Relaxed crystal structures

Nd3BiO4Cl4 (Pmm2), relaxed in r2SCAN:
{"group": "Pmm2", "cell": {"a": 3.999, "b": 7.999, "c": 7.016}, "sites": [["Nd", "1a", 0, 0, 0], ["Nd", "2h", 0.5, 0.2476, 0.3565], ["Bi", "1b", 0, 0.5, 0.0213], ["O", "1c", 0.5, 0, 0.1792], ["O", "1d", 0.5, 0.5, 0.1767], ["O", "2g", 0, 0.256, 0.1778], ["Cl", "1a", 0, 0, 0.5327], ["Cl", "1b", 0, 0.5, 0.5327], ["Cl", "2h", 0.5, 0.2337, 0.8025]]}

BaBiO2I (Cmcm), relaxed in r2SCAN:
{"group": "Cmcm", "cell": {"a": 6.11, "b": 14.268, "c": 5.87}, "sites": [["Bi", "4c", 0, 0.0681, 0.25], ["Ba", "4c", 0, 0.3991, 0.25], ["I", "4c", 0, 0.7473, 0.25], ["O", "8e", 0.2219, 0, 0]]}

Y3BiO4Br4 (Pmm2), relaxed in r2SCAN:
{"group": "Pmm2", "cell": {"a": 3.85, "b": 7.748, "c": 8.559}, "sites": [["Y", "1a", 0, 0, 0], ["Y", "2h", 0.5, 0.2473, 0.2689], ["Bi", "1b", 0, 0.5, 0.9961], ["O", "1c", 0.5, 0, 0.1385], ["O", "1d", 0.5, 0.5, 0.1368], ["O", "2g", 0, 0.2524, 0.1363], ["Br", "1a", 0, 0, 0.4574], ["Br", "1b", 0, 0.5, 0.4589], ["Br", "2h", 0.5, 0.2286, 0.8071]]}

La3BiO4I4 (Pmm2), relaxed in r2SCAN:
{"group": "Pmm2", "cell": {"a": 4.131, "b": 8.245, "c": 9.565}, "sites": [["La", "1a", 0, 0, 0], ["La", "2h", 0.5, 0.2497, 0.2558], ["Bi", "1b", 0, 0.5, 0.0124], ["O", "1c", 0.5, 0, 0.1303], ["O", "1d", 0.5, 0.5, 0.1285], ["O", "2g", 0, 0.2574, 0.1303], ["I", "1a", 0, 0, 0.4529], ["I", "1b", 0, 0.5, 0.4548], ["I", "2h", 0.5, 0.2473, 0.8084]]}

La3BiO4I4 (P4mm), relaxed in r2SCAN:
{"group": "P4mm", "cell": {"a": 5.837, "c": 9.569}, "sites": [["Bi", "1a", 0, 0, 0.013], ["La", "1b", 0.5, 0.5, -0.0026], ["La", "2c", 0.5, 0, 0.2543], ["O", "4d", 0.247, 0.247, 0.1285], ["I", "1a", 0, 0, 0.4542], ["I", "1b", 0.5, 0.5, 0.4501], ["I", "2c", 0.5, 0, 0.8071]]}

LuBiO2Cl2 (P4mm), relaxed in r2SCAN:
{"group": "P4mm", "cell": {"a": 3.849, "c": 7.047}, "sites": [["Bi", "1a", 0, 0, 0.829], ["Lu", "1b", 0.5, 0.5, 0.1667], ["O", "2c", 0.5, 0, 0.0022], ["Cl", "1a", 0, 0, 0.3375], ["Cl", "1b", 0.5, 0.5, 0.6109]]}

YBiO2Br2 (P21/m), relaxed in PBEsol:
{"group": "P2_1/m", "cell": {"a": 7.754, "b": 3.824, "c": 8.445, "beta": 89.96}, "sites": [["Bi", "2e", 0.127, 0.25, 0.1451], ["Y", "2e", 0.6224, 0.25, 0.1376], ["O", "2e", 0.3732, 0.25, 0.0025], ["O", "2e", 0.8764, 0.25, 1.0006], ["Br", "2e", 0.6045, 0.25, 0.6726], ["Br", "2e", 0.1477, 0.25, 0.6716]]}

Y3BiO4I4 (Pmm2), relaxed in PBEsol:
{"group": "Pmm2", "cell": {"a": 3.908, "b": 7.843, "c": 9.303}, "sites": [["Y", "1a", 0, 0, 0], ["Y", "2h", 0.5, 0.2482, 0.2354], ["Bi", "1b", 0, 0.5, 0.9892], ["O", "1c", 0.5, 0, 0.1188], ["O", "1d", 0.5, 0.5, 0.1205], ["O", "2g", 0, 0.2493, 0.1191], ["I", "1a", 0, 0, 0.4356], ["I", "1b", 0, 0.5, 0.4356], ["I", "2h", 0.5, 0.2386, 0.7947]]}

YBiO2Br2 (Pmma), relaxed in PBEsol:
{"group": "Pmma", "cell": {"a": 5.455, "b": 5.459, "c": 8.335}, "sites": [["Bi", "2e", 0.25, 0, 0.1454], ["Y", "2f", 0.25, 0.5, 0.8604], ["O", "4g", 0, 0.2534, 0], ["Br", "2e", 0.25, 0, 0.6674], ["Br", "2f", 0.25, 0.5, 0.3327]]}

YBiO2Br2 (Pmma), relaxed in r2SCAN:
{"group": "Pmma", "cell": {"a": 5.495, "b": 5.496, "c": 8.537}, "sites": [["Bi", "2e", 0.25, 0, 0.1405], ["Y", "2f", 0.25, 0.5, 0.8622], ["O", "4g", 0, 0.2522, 0], ["Br", "2e", 0.25, 0, 0.6719], ["Br", "2f", 0.25, 0.5, 0.328]]}

YBiO2Br2 (P21/m), relaxed in r2SCAN:
{"group": "P2_1/m", "cell": {"a": 7.824, "b": 3.854, "c": 8.589, "beta": 90.06}, "sites": [["Bi", "2e", 0.1284, 0.25, 0.1405], ["Y", "2e", 0.6229, 0.25, 0.1372], ["O", "2e", 0.3724, 0.25, 0.0026], ["O", "2e", 0.8774, 0.25, 0.0005], ["Br", "2e", 0.6033, 0.25, 0.6756], ["Br", "2e", 0.1486, 0.25, 0.6741]]}

YBiO2Br2 (P21/m), relaxed in r2SCAN:
{"group": "P2_1/m", "cell": {"a": 7.824, "b": 3.853, "c": 9.435, "beta": 114.58}, "sites": [["Bi", "2e", 0.1984, 0.25, 0.1407], ["Y", "2e", 0.6917, 0.25, 0.1374], ["O", "2e", 0.3744, 0.25, 0.0032], ["O", "2e", 0.8774, 0.25, 0.0002], ["Br", "2e", 0.4383, 0.25, 0.672], ["Br", "2e", 0.9863, 0.25, 0.6772]]}
